Relaxed structures from a DFT study of gaseous B(AsH3); name: (arsine)boron

They can include metastable forms and fragments. An ion may have rearranged or come apart. Learned potentials proposed many of the starting structures.

The neutral form of B(AsH3) (1 As, 1 B and 3 H atoms, doublet), relaxed in ωB97X-D3(BJ):
5
pbc="F F F"
B 0.623 -0.553 2.091
As 0.125 0.103 -0.035
H -0.413 1.438 -0.509
H 0.802 -0.291 -1.332
H -1.137 -0.698 -0.215

The cation of B(AsH3) (1 As, 1 B and 3 H atoms, charge +1, singlet), relaxed in ωB97X-D3(BJ):
5
pbc="F F F"
B 1.285 1.414 -1.135
As -0.06 -0.066 0.053
H -1.507 0.304 0.055
H -0.023 -1.465 -0.47
H 0.306 -0.187 1.497

The anion of B(AsH3) (1 As, 1 B and 3 H atoms, charge -1, triplet), relaxed in ωB97X-D3(BJ):
5
pbc="F F F"
B 2.241 -0.158 -0.527
As -1.189 -0.158 -0.297
H 0.915 -0.18 -0.488
H -0.955 -0.763 1.081
H -1.012 1.259 0.231
